Relaxed structures from a DFT study of Pb on Ge's site in GeSi3 (P-4m2)

They can include metastable forms and reference structures, such as a clean host or a free molecule. Learned potentials proposed many of the starting structures, and made any amorphous part.

A periodic cell (Ge11PbSi36), relaxed in r2SCAN:
48
Lattice="-3.8855 -7.7711 -5.4926 3.8855 -7.7711 5.4926 -7.7711 3.8855 5.4926" pbc="T T T"
Si -1.921 -9.736 -2.713
Si -5.839 -5.807 -2.718
Si -1.917 -5.796 -2.709
Si -1.946 -11.68 -1.395
Si -5.819 -7.77 -1.408
Si -1.934 -7.765 -1.415
Si -5.814 -3.87 -1.384
Si -1.925 -3.862 -1.385
Ge -0.013 -11.642 0.001
Ge -7.76 -7.773 0.001
Ge -3.87 -7.758 -0.013
Ge -7.738 -3.875 0.018
Ge -3.869 -3.885 0.008
Si -3.874 -9.699 1.371
Si -0.016 -9.711 1.366
Si -7.772 -5.833 1.398
Si -3.885 -5.829 1.4
Si -0.015 -5.833 1.371
Si -7.776 -1.93 1.401
Si -3.882 -1.942 1.395
Si 0.013 -13.476 1.504
Si 0.008 -2.071 1.505
Si -5.807 -9.697 2.71
Si -1.945 -9.714 2.739
Si 1.915 -9.738 2.709
Si -5.83 -5.831 2.747
Si -1.945 -5.831 2.745
Si 1.916 -5.816 2.71
Si -5.827 -1.935 2.744
Si -1.958 -1.963 2.775
Si -5.686 -11.654 3.984
Si 1.813 -7.781 3.971
Si -5.842 -7.778 4.085
Si -1.973 -7.776 4.081
Si -5.83 -3.884 4.078
Si -1.965 -3.901 4.101
Si -5.815 0.006 4.086
Ge -3.905 -7.769 5.491
Ge -0.031 -7.782 5.473
Ge -7.771 -3.884 5.482
Ge -3.901 -3.898 5.501
Ge -0.011 -3.888 5.491
Ge -7.758 -0.017 5.496
Si -3.892 -5.834 6.893
Si 0.019 -5.845 6.866
Si -3.889 -1.949 6.886
Si -1.916 -5.845 8.205
Pb -3.884 -3.89 10.979

A periodic cell (Ge23PbSi72), relaxed in r2SCAN:
96
Lattice="7.7711 0 -10.9852 3.8855 11.6566 -5.4926 7.7711 3.8855 10.9852" pbc="T T T"
Si 9.698 9.69 -13.703
Si 9.707 7.754 -12.372
Si 9.722 11.656 -12.389
Si 13.586 11.651 -12.397
Ge 7.775 3.931 -10.982
Ge 11.663 7.769 -10.983
Ge 11.657 11.655 -10.978
Si 11.659 5.83 -9.577
Si 7.77 5.855 -9.576
Si 7.787 9.708 -9.607
Si 11.661 9.709 -9.58
Si 15.532 13.58 -9.607
Si 7.772 2.084 -9.483
Si 5.855 9.698 -8.27
Si 5.813 1.967 -8.208
Si 9.733 1.967 -8.209
Si 5.831 5.836 -8.233
Si 9.716 5.831 -8.236
Si 9.716 9.723 -8.246
Si 13.607 9.716 -8.241
Si 5.977 11.657 -6.997
Si 5.821 3.905 -6.879
Si 9.737 3.901 -6.873
Si 5.833 7.777 -6.891
Si 9.713 7.782 -6.91
Si 13.599 7.772 -6.901
Si 9.754 11.659 -6.893
Si 13.617 11.659 -6.901
Ge 3.893 0.002 -5.497
Ge 7.777 3.888 -5.491
Ge 11.671 3.898 -5.473
Ge 3.886 7.727 -5.493
Ge 7.778 7.767 -5.495
Ge 11.649 7.787 -5.51
Ge 15.55 11.648 -5.49
Ge 7.822 11.655 -5.491
Ge 11.688 11.659 -5.489
Si 7.773 1.944 -4.089
Si 3.901 1.951 -4.11
Si 3.884 5.802 -4.084
Si 7.77 5.827 -4.087
Si 11.649 5.858 -4.103
Si 7.772 9.706 -4.093
Si 11.66 9.715 -4.09
Si 15.543 9.705 -4.086
Si 11.659 13.599 -4.088
Si 15.546 13.593 -4.093
Si 3.886 9.569 -3.991
Si 9.717 1.945 -2.751
Si 1.968 1.961 -2.776
Si 13.582 5.854 -2.773
Si 5.832 1.943 -2.748
Si 1.943 5.825 -2.743
Si 5.829 5.83 -2.743
Si 9.713 5.831 -2.747
Si 5.846 9.686 -2.72
Si 9.715 9.713 -2.748
Si 13.6 9.712 -2.743
Si 13.604 13.6 -2.748
Si 13.454 3.888 -1.506
Si 1.946 3.884 -1.401
Si 5.818 3.885 -1.407
Si 9.68 3.886 -1.403
Si 5.852 7.757 -1.378
Si 9.715 7.77 -1.403
Si 13.601 7.773 -1.396
Si 9.712 11.656 -1.408
Si 13.598 11.658 -1.405
Pb 0.002 0.001 -0.002
Ge 3.884 3.89 0.003
Ge 7.748 3.885 0.003
Ge 11.61 3.885 0.001
Ge 7.788 7.761 0.021
Ge 11.656 7.776 0.001
Ge 7.759 11.644 -0.02
Ge 11.655 11.657 -0.002
Ge 15.542 11.657 -0.003
Si 3.885 1.945 1.401
Si 7.779 5.82 1.414
Si 11.662 5.832 1.401
Si 7.777 9.715 1.403
Si 11.661 9.717 1.406
Si 11.661 13.601 1.399
Si 5.828 1.944 2.745
Si 5.832 5.825 2.749
Si 9.718 9.718 2.748
Si 9.695 13.582 2.713
Si 9.723 5.825 2.75
Si 5.83 3.884 4.092
Si 9.723 3.883 4.09
Si 9.713 7.771 4.087
Si 9.715 11.66 4.09
Ge 7.776 3.885 5.488
Ge 7.77 7.767 5.49
Ge 11.656 7.772 5.49
Si 7.774 5.824 6.893

A periodic cell (Ge11PbSi36), relaxed in HSE06:
48
Lattice="-3.8855 -7.7711 -5.4926 3.8855 -7.7711 5.4926 -7.7711 3.8855 5.4926" pbc="T T T"
Si -1.921 -9.736 -2.713
Si -5.839 -5.807 -2.718
Si -1.917 -5.796 -2.709
Si -1.946 -11.68 -1.395
Si -5.819 -7.77 -1.408
Si -1.934 -7.765 -1.415
Si -5.814 -3.87 -1.384
Si -1.925 -3.862 -1.385
Ge -0.013 -11.642 0.001
Ge -7.76 -7.773 0.001
Ge -3.87 -7.758 -0.013
Ge -7.738 -3.875 0.018
Ge -3.869 -3.885 0.008
Si -3.874 -9.699 1.371
Si -0.016 -9.711 1.366
Si -7.772 -5.833 1.398
Si -3.885 -5.829 1.4
Si -0.015 -5.833 1.371
Si -7.776 -1.93 1.401
Si -3.882 -1.942 1.395
Si 0.013 -13.476 1.504
Si 0.008 -2.071 1.505
Si -5.807 -9.697 2.71
Si -1.945 -9.714 2.739
Si 1.915 -9.738 2.709
Si -5.83 -5.831 2.747
Si -1.945 -5.831 2.745
Si 1.916 -5.816 2.71
Si -5.827 -1.935 2.744
Si -1.958 -1.963 2.775
Si -5.686 -11.654 3.984
Si 1.813 -7.781 3.971
Si -5.842 -7.778 4.085
Si -1.973 -7.776 4.081
Si -5.83 -3.884 4.078
Si -1.965 -3.901 4.101
Si -5.815 0.006 4.086
Ge -3.905 -7.769 5.491
Ge -0.031 -7.782 5.473
Ge -7.771 -3.884 5.482
Ge -3.901 -3.898 5.501
Ge -0.011 -3.888 5.491
Ge -7.758 -0.017 5.496
Si -3.892 -5.834 6.893
Si 0.019 -5.845 6.866
Si -3.889 -1.949 6.886
Si -1.916 -5.845 8.205
Pb -3.884 -3.89 10.979

A periodic cell (Ge11PbSi36), relaxed in DD-RSH-CAM:
48
Lattice="-3.8855 -7.7711 -5.4926 3.8855 -7.7711 5.4926 -7.7711 3.8855 5.4926" pbc="T T T"
Si -5.851 -5.808 -2.712
Si -1.943 -11.682 -1.402
Si -5.819 -7.771 -1.408
Si -1.934 -7.765 -1.419
Si -5.812 -3.869 -1.389
Si -1.924 -3.861 -1.39
Ge -0.011 -11.639 0.002
Ge -7.763 -7.775 -0.001
Ge -3.87 -7.759 -0.012
Ge -7.734 -3.874 0.018
Ge -3.868 -3.884 0.007
Si -3.869 -9.7 1.375
Si -0.022 -9.711 1.376
Si -7.771 -5.834 1.398
Si -3.889 -5.829 1.4
Si -0.022 -5.838 1.377
Si -7.772 -1.929 1.407
Si -3.879 -1.944 1.4
Si 0.006 -13.462 1.522
Si 0.005 -2.082 1.522
Si -5.803 -9.689 2.709
Si -1.947 -9.711 2.745
Si -5.832 -5.829 2.743
Si -1.952 -5.829 2.743
Si -5.823 -1.938 2.743
Si -9.686 -5.851 2.781
Si -1.964 -1.966 2.785
Si -9.685 -1.91 2.784
Si -5.672 -11.654 3.968
Si 1.802 -7.78 3.957
Si -5.842 -7.772 4.08
Si -1.974 -7.771 4.076
Si -5.831 -3.885 4.073
Si -1.965 -3.906 4.102
Si -5.818 0.002 4.081
Ge -3.905 -7.77 5.49
Ge -0.034 -7.785 5.473
Ge -7.771 -3.887 5.483
Ge -3.903 -3.896 5.502
Ge -0.006 -3.885 5.488
Ge -7.758 -0.021 5.499
Si -3.887 -5.835 6.895
Si 0.019 -5.843 6.863
Si -3.885 -1.948 6.891
Si -5.854 -5.855 8.195
Si -1.913 -5.851 8.201
Si -5.855 -1.927 8.194
Pb -3.883 -3.887 10.98
